Relaxed crystal structures

Y3BiS6 (P21/m), relaxed in HSE06:
{"group": "P2_1/m", "cell": {"a": 11.132, "b": 4.006, "c": 11.321, "beta": 108.99}, "sites": [["Y", "2e", 0.0688, 0.25, 0.1668], ["Y", "2e", 0.3391, 0.25, 0.9183], ["Y", "2e", 0.8289, 0.25, 0.503], ["Bi", "2e", 0.4733, 0.25, 0.3147], ["S", "2e", 0.0188, 0.25, 0.3858], ["S", "2e", 0.1024, 0.25, 0.9364], ["S", "2e", 0.3878, 0.25, 0.5348], ["S", "2e", 0.5808, 0.25, 0.9097], ["S", "2e", 0.6938, 0.25, 0.2536], ["S", "2e", 0.7665, 0.25, 0.7208]]}

BiP9 (P21/m), relaxed in HSE06:
{"group": "P2_1/m", "cell": {"a": 6.466, "b": 12.533, "c": 7.448, "beta": 116.93}, "sites": [["Bi", "2e", 0.3557, 0.25, 0.5906], ["P", "2e", 0.9063, 0.25, 0.525], ["P", "4f", 0.2579, 0.394, 0.3018], ["P", "4f", 0.7827, 0.3827, 0.3086], ["P", "4f", 0.9095, 0.3414, 0.0902], ["P", "4f", 0.4206, 0.3401, 0.1176]]}

P (P21/m), relaxed in HSE06:
{"group": "P2_1/m", "cell": {"a": 6.447, "b": 13.148, "c": 6.895, "beta": 117.87}, "sites": [["P", "2e", 0.3194, 0.25, 0.538], ["P", "2e", 0.9663, 0.25, 0.5378], ["P", "4f", 0.2549, 0.3774, 0.3049], ["P", "4f", 0.7978, 0.3774, 0.3044], ["P", "4f", 0.9, 0.3375, 0.0517], ["P", "4f", 0.43, 0.3351, 0.112]]}

BiP9 (P21), relaxed in HSE06:
{"group": "P2_1", "cell": {"a": 6.708, "b": 13.001, "c": 7.158, "beta": 117.61}, "sites": [["Bi", "2a", 0.4107, 0.3638, 0.0487], ["P", "2a", 0.3174, 0.2661, 0.5219], ["P", "2a", 0.973, 0.2663, 0.5228], ["P", "2a", 0.256, 0.3992, 0.3117], ["P", "2a", 0.8254, 0.3991, 0.3117], ["P", "2a", 0.2606, 0.1357, 0.3008], ["P", "2a", 0.81, 0.1362, 0.301], ["P", "2a", 0.9212, 0.3581, 0.0702], ["P", "2a", 0.9163, 0.1802, 0.0604], ["P", "2a", 0.4431, 0.1633, 0.1142]]}

BiP9 (P21/c), relaxed in HSE06:
{"group": "P2_1/a", "cell": {"a": 13.513, "b": 13.406, "c": 7.003, "beta": 118.8}, "sites": [["Bi", "4e", 0.1402, 0.3641, -0.0041], ["P", "4e", 0.091, 0.2622, 0.4703], ["P", "4e", 0.9224, 0.2454, 0.4722], ["P", "4e", 0.044, 0.3881, 0.2411], ["P", "4e", 0.0725, 0.1343, 0.2507], ["P", "4e", 0.829, 0.3678, 0.2398], ["P", "4e", 0.8578, 0.114, 0.2571], ["P", "4e", 0.8787, 0.3334, -0.0089], ["P", "4e", 0.8973, 0.1622, 0.0017], ["P", "4e", 0.1507, 0.1689, 0.0498]]}

BiP9 (P21/c), relaxed in HSE06:
{"group": "P2_1/a", "cell": {"a": 13.396, "b": 12.715, "c": 7.153, "beta": 119.64}, "sites": [["Bi", "4e", 0.2483, 0.4257, 0.3098], ["P", "4e", 0.2736, 0.2544, 0.5471], ["P", "4e", 0.0971, 0.2431, 0.5152], ["P", "4e", 0.2455, 0.1355, 0.2997], ["P", "4e", 0.0098, 0.3756, 0.2957], ["P", "4e", 0.0194, 0.1161, 0.2713], ["P", "4e", 0.0461, 0.3468, 0.0318], ["P", "4e", 0.0706, 0.17, 0.0401], ["P", "4e", 0.3299, 0.1716, 0.1135], ["P", "4e", 0.3377, 0.3456, 0.0868]]}

BiAs2P7 (P21/c), relaxed in HSE06:
{"group": "P2_1/a", "cell": {"a": 13.518, "b": 13.087, "c": 7.386, "beta": 117.32}, "sites": [["Bi", "4e", 0.1481, 0.3665, 0.0268], ["As", "4e", 0.1084, 0.2612, 0.4983], ["As", "4e", 0.9219, 0.243, 0.4993], ["P", "4e", 0.0538, 0.3942, 0.2633], ["P", "4e", 0.0804, 0.1274, 0.2666], ["P", "4e", 0.8328, 0.3732, 0.2606], ["P", "4e", 0.8603, 0.1063, 0.2722], ["P", "4e", 0.8922, 0.3358, 0.0383], ["P", "4e", 0.9085, 0.1602, 0.0437], ["P", "4e", 0.1583, 0.165, 0.0745]]}

YBiW2N6 (R3), relaxed in HSE06:
{"group": "R3", "cell": {"a": 5.569, "c": 13.99}, "sites": [["Bi", "3a", 0, 0, 0], ["Y", "3a", 0, 0, 0.4972], ["W", "3a", 0, 0, 0.2357], ["W", "3a", 0, 0, 0.7345], ["N", "9b", 0.4363, 0.004, 0.9611], ["N", "9b", 0.9957, 0.5796, 0.4593]]}

BiP7 (P213), relaxed in HSE06:
{"group": "P2_13", "cell": {"a": 10.042}, "sites": [["Bi", "4a", 0.6279, 0.6279, 0.6279], ["P", "4a", 0.0957, 0.0957, 0.0957], ["P", "12b", 0.1165, 0.3063, 0.0461], ["P", "12b", 0.2382, 0.3801, 0.2133]]}

BiSc3S6 (Ia-3), relaxed in HSE06:
{"group": "Ia-3", "cell": {"a": 12.236}, "sites": [["Bi", "8b", 0.25, 0.25, 0.25], ["Sc", "24d", 0.9538, 0, 0.25], ["S", "48e", 0.3982, 0.1528, 0.3879]]}

Y3BiS6 (Ia-3), relaxed in r2SCAN:
{"group": "Ia-3", "cell": {"a": 12.8}, "sites": [["Bi", "8b", 0.25, 0.25, 0.25], ["Y", "24d", 0.9544, 0, 0.25], ["S", "48e", 0.3947, 0.1566, 0.3843]]}

BiSc3S6 (R3), relaxed in r2SCAN:
{"group": "R3", "cell": {"a": 6.619, "c": 17.811}, "sites": [["Bi", "3a", 0, 0, 0.357], ["Sc", "3a", 0, 0, 0.1588], ["Sc", "3a", 0, 0, 0.6539], ["Sc", "3a", 0, 0, 0.8497], ["S", "9b", 0.3118, -0.0088, 0.2482], ["S", "9b", 0.6882, -0.037, 0.7518]]}

YBiSc2S6 (R3), relaxed in r2SCAN:
{"group": "R3", "cell": {"a": 6.744, "c": 17.881}, "sites": [["Bi", "3a", 0, 0, 0.359], ["Sc", "3a", 0, 0, 0.1581], ["Sc", "3a", 0, 0, 0.6586], ["Y", "3a", 0, 0, 0.859], ["S", "9b", 0.2882, -0.0309, 0.2516], ["S", "9b", 0.6829, -0.0417, 0.7523]]}

YBiSc2S6 (R3), relaxed in HSE06:
{"group": "R3", "cell": {"a": 6.737, "c": 17.834}, "sites": [["Bi", "3a", 0, 0, 0.359], ["Sc", "3a", 0, 0, 0.1584], ["Sc", "3a", 0, 0, 0.6597], ["Y", "3a", 0, 0, 0.8599], ["S", "9b", 0.2868, -0.0308, 0.2525], ["S", "9b", 0.6842, -0.0411, 0.7532]]}

Y2BiInS6 (Ibca), relaxed in r2SCAN:
{"group": "Ibca", "cell": {"a": 12.711, "b": 12.716, "c": 12.674}, "sites": [["In", "8b", 0.25, 0.25, 0.25], ["Bi", "8c", 0.9513, 0, 0.25], ["Y", "8d", 0.25, 0.9512, 0], ["Y", "8e", 0, 0.25, 0.9522], ["S", "16f", 0.3877, 0.1675, 0.3826], ["S", "16f", 0.379, 0.3871, 0.161], ["S", "16f", 0.1651, 0.3813, 0.3914]]}

Y2BiScS6 (Ibca), relaxed in r2SCAN:
{"group": "Ibca", "cell": {"a": 12.636, "b": 12.636, "c": 12.573}, "sites": [["Sc", "8b", 0.25, 0.25, 0.25], ["Bi", "8c", 0.9499, 0, 0.25], ["Y", "8d", 0.25, 0.949, 0], ["Y", "8e", 0, 0.25, 0.9504], ["S", "16f", 0.3874, 0.1696, 0.382], ["S", "16f", 0.3782, 0.3862, 0.1636], ["S", "16f", 0.1675, 0.3806, 0.3905]]}

Y4Bi2ScInS12 (C2/c), relaxed in HSE06:
{"group": "I2/a", "cell": {"a": 12.661, "b": 12.663, "c": 12.589, "beta": 90.06}, "sites": [["In", "4d", 0.25, 0.25, 0.25], ["Sc", "4c", 0.25, 0.75, 0.25], ["Bi", "8f", 0.9506, 0.0001, 0.2492], ["Y", "4e", 0.25, 0.948, 0], ["Y", "4e", 0.25, 0.4512, 0], ["Y", "8f", -0.0022, 0.2497, 0.9511], ["S", "8f", 0.3889, 0.1659, 0.3824], ["S", "8f", 0.3787, 0.3855, 0.1614], ["S", "8f", 0.1647, 0.3824, 0.3919], ["S", "8f", 0.3864, 0.8298, 0.1181], ["S", "8f", 0.3779, 0.6141, 0.3369], ["S", "8f", 0.167, 0.6192, 0.1111]]}

Y11Bi4InS24 (P-1), relaxed in HSE06:
{"group": "P-1", "cell": {"a": 11.05, "b": 11.043, "c": 11.067, "alpha": 109.57, "beta": 109.55, "gamma": 109.43}, "sites": [["In", "1h", 0.5, 0.5, 0.5], ["Y", "1b", 0, 0, 0.5], ["Y", "1c", 0, 0.5, 0], ["Y", "1d", 0.5, 0, 0], ["Bi", "2i", 0.252, 0.2045, 0.9565], ["Bi", "2i", 0.7464, 0.298, 0.5473], ["Y", "2i", 0.953, 0.25, 0.2014], ["Y", "2i", 0.5487, 0.7471, 0.2971], ["Y", "2i", 0.2034, 0.9554, 0.2514], ["Y", "2i", 0.2955, 0.5473, 0.7471], ["S", "2i", 0.55, 0.7673, 0.5529], ["S", "2i", 0.547, 0.5419, 0.7636], ["S", "2i", 0.7705, 0.5545, 0.5475], ["S", "2i", 0.7209, 0.9927, 0.9451], ["S", "2i", 0.9535, 0.7249, 0.9924], ["S", "2i", 0.9898, 0.9446, 0.7212], ["S", "2i", 0.7775, 0.7218, 0.2701], ["S", "2i", 0.2656, 0.776, 0.7272], ["S", "2i", 0.7216, 0.2665, 0.7784], ["S", "2i", 0.9541, 0.5069, 0.2297], ["S", "2i", 0.2355, 0.9644, 0.5095], ["S", "2i", 0.5126, 0.2349, 0.9578]]}

Y5Bi2InS12 (C2/c), relaxed in HSE06:
{"group": "I2/a", "cell": {"a": 12.728, "b": 12.738, "c": 12.722, "beta": 90.26}, "sites": [["In", "4d", 0.25, 0.25, 0.25], ["Y", "4c", 0.25, 0.75, 0.25], ["Bi", "8f", 0.9519, -0.0004, 0.2514], ["Y", "4e", 0.25, 0.9532, 0], ["Y", "4e", 0.25, 0.4495, 0], ["Y", "8f", 0.0022, 0.2477, 0.9527], ["S", "8f", 0.3874, 0.1676, 0.3829], ["S", "8f", 0.3786, 0.3852, 0.1608], ["S", "8f", 0.1663, 0.3817, 0.3881], ["S", "8f", 0.3915, 0.8382, 0.1158], ["S", "8f", 0.3818, 0.609, 0.343], ["S", "8f", 0.16, 0.6172, 0.1038]]}
